Relaxed structures: P-3m1 HfS2(0001) on R-3m Bi2Se3(0001)

4 cells of HfS2(0001) on 3 of Bi2Se3(0001), with [2-1-10] along [10-10]; the film is strained by −1.0% and −1.0% in the plane and +0.8% along its normal. The learned potential PET-MAD placed the film on the substrate, for up to three pairs of terminations. DFT then relaxed up to 6 Å on each side of the interface, with the rest of the substrate held and the rest of the film rigid, and the same atoms of each slab alone.

The interface (18 Bi, 16 Hf, 32 S and 27 Se atoms), relaxed in r2SCAN+rVV10:
93
Lattice="0 7.1838 0 -6.2213 -3.5919 0 0 0 64" pbc="T T F"
Se -6.213 -3.585 6.862
Se -4.139 0.007 6.862
Se -2.066 3.599 6.862
Bi -4.141 -2.388 8.401
Bi -6.215 1.204 8.401
Bi -2.067 1.204 8.401
Se -6.216 -1.194 10.337
Se -2.069 -1.194 10.337
Se -4.143 2.398 10.337
Bi -4.148 0 12.257
Bi 0 0 12.257
Bi -2.074 3.592 12.257
Se -4.148 -2.395 13.815
Se -2.074 1.197 13.815
Se 0 4.789 13.815
Se -2.074 -1.197 16.562
Se -4.148 2.395 16.562
Se 0 2.395 16.562
Bi -4.148 0 18.121
Bi 0 0 18.121
Bi -2.074 3.592 18.121
Se -4.148 -2.395 20.056
Se -2.074 1.197 20.056
Se 0 4.789 20.056
Bi -2.074 -1.197 21.992
Bi -4.148 2.395 21.992
Bi 0 2.395 21.992
Se -4.148 0 23.55
Se 0 0 23.55
Se -2.074 3.592 23.55
Se -4.148 -2.395 26.297
Se -2.074 1.197 26.297
Se 0 4.789 26.297
Bi -2.074 -1.197 27.856
Bi -4.148 2.395 27.856
Bi 0 2.395 27.856
Se -4.148 -0.002 29.78
Se -0.001 0 29.782
Se -2.076 3.591 29.789
Bi -2.079 1.195 31.709
Bi -4.151 4.786 31.709
Bi -0.004 4.787 31.707
Se -4.141 2.399 33.255
Se -0.017 2.4 33.251
Se -2.075 5.97 33.253
S -5.253 -1.812 36.506
S -2.146 -0.001 36.505
S -5.27 1.786 36.503
S -2.149 3.583 36.487
Hf -3.183 -1.805 37.953
Hf -0.075 -0.01 37.961
Hf -3.187 1.789 37.952
Hf -0.076 3.58 37.952
S -4.223 -0.009 39.405
S -1.115 1.79 39.41
S -4.219 3.583 39.411
S -1.113 5.375 39.411
S -5.257 -1.805 42.406
S -2.147 -0.009 42.406
S -5.257 1.787 42.406
S -2.147 3.583 42.406
Hf -3.183 -1.804 43.86
Hf -0.073 -0.008 43.86
Hf -3.183 1.788 43.86
Hf -0.073 3.584 43.86
S -4.223 -0.008 45.313
S -1.112 1.788 45.313
S -4.223 3.584 45.313
S -1.112 5.38 45.313
S -5.257 -1.805 48.337
S -2.147 -0.009 48.337
S -5.257 1.787 48.337
S -2.147 3.583 48.337
Hf -3.183 -1.804 49.79
Hf -0.073 -0.008 49.79
Hf -3.183 1.788 49.79
Hf -0.073 3.584 49.79
S -4.223 -0.008 51.244
S -1.112 1.788 51.244
S -4.223 3.584 51.244
S -1.112 5.38 51.244
S -5.258 -1.799 54.253
S -2.147 -0.003 54.253
S -5.258 1.793 54.253
S -2.147 3.589 54.253
Hf -3.186 -1.804 55.705
Hf -0.075 -0.008 55.705
Hf -3.186 1.788 55.705
Hf -0.075 3.584 55.705
S -4.221 -0.002 57.159
S -1.11 1.794 57.159
S -4.221 3.59 57.159
S -1.11 5.386 57.159

The strained slab of P-3m1 HfS2(0001) alone (16 Hf and 32 S atoms), relaxed in r2SCAN+rVV10:
48
Lattice="0 7.1838 0 -6.2213 -3.5919 0 0 0 34.56" pbc="T T F"
S -5.261 -1.806 6.966
S -2.15 -0.01 6.966
S -5.261 1.786 6.966
S -2.15 3.582 6.966
Hf -3.185 -1.807 8.421
Hf -0.074 -0.011 8.421
Hf -3.185 1.785 8.421
Hf -0.074 3.581 8.421
S -4.224 -0.009 9.872
S -1.113 1.787 9.872
S -4.224 3.583 9.872
S -1.113 5.379 9.872
S -5.259 -1.804 12.841
S -2.148 -0.008 12.841
S -5.259 1.788 12.841
S -2.148 3.584 12.841
Hf -3.185 -1.803 14.295
Hf -0.075 -0.007 14.295
Hf -3.185 1.789 14.295
Hf -0.075 3.585 14.295
S -4.224 -0.006 15.748
S -1.114 1.79 15.748
S -4.224 3.586 15.748
S -1.114 5.382 15.748
S -5.259 -1.804 18.771
S -2.148 -0.008 18.771
S -5.259 1.788 18.771
S -2.148 3.584 18.771
Hf -3.185 -1.803 20.225
Hf -0.075 -0.007 20.225
Hf -3.185 1.789 20.225
Hf -0.075 3.585 20.225
S -4.224 -0.006 21.679
S -1.114 1.79 21.679
S -4.224 3.586 21.679
S -1.114 5.382 21.679
S -5.26 -1.798 24.688
S -2.149 -0.002 24.688
S -5.26 1.794 24.688
S -2.149 3.59 24.688
Hf -3.188 -1.803 26.14
Hf -0.077 -0.007 26.14
Hf -3.188 1.789 26.14
Hf -0.077 3.585 26.14
S -4.223 -0.001 27.594
S -1.112 1.795 27.594
S -4.223 3.591 27.594
S -1.112 5.387 27.594
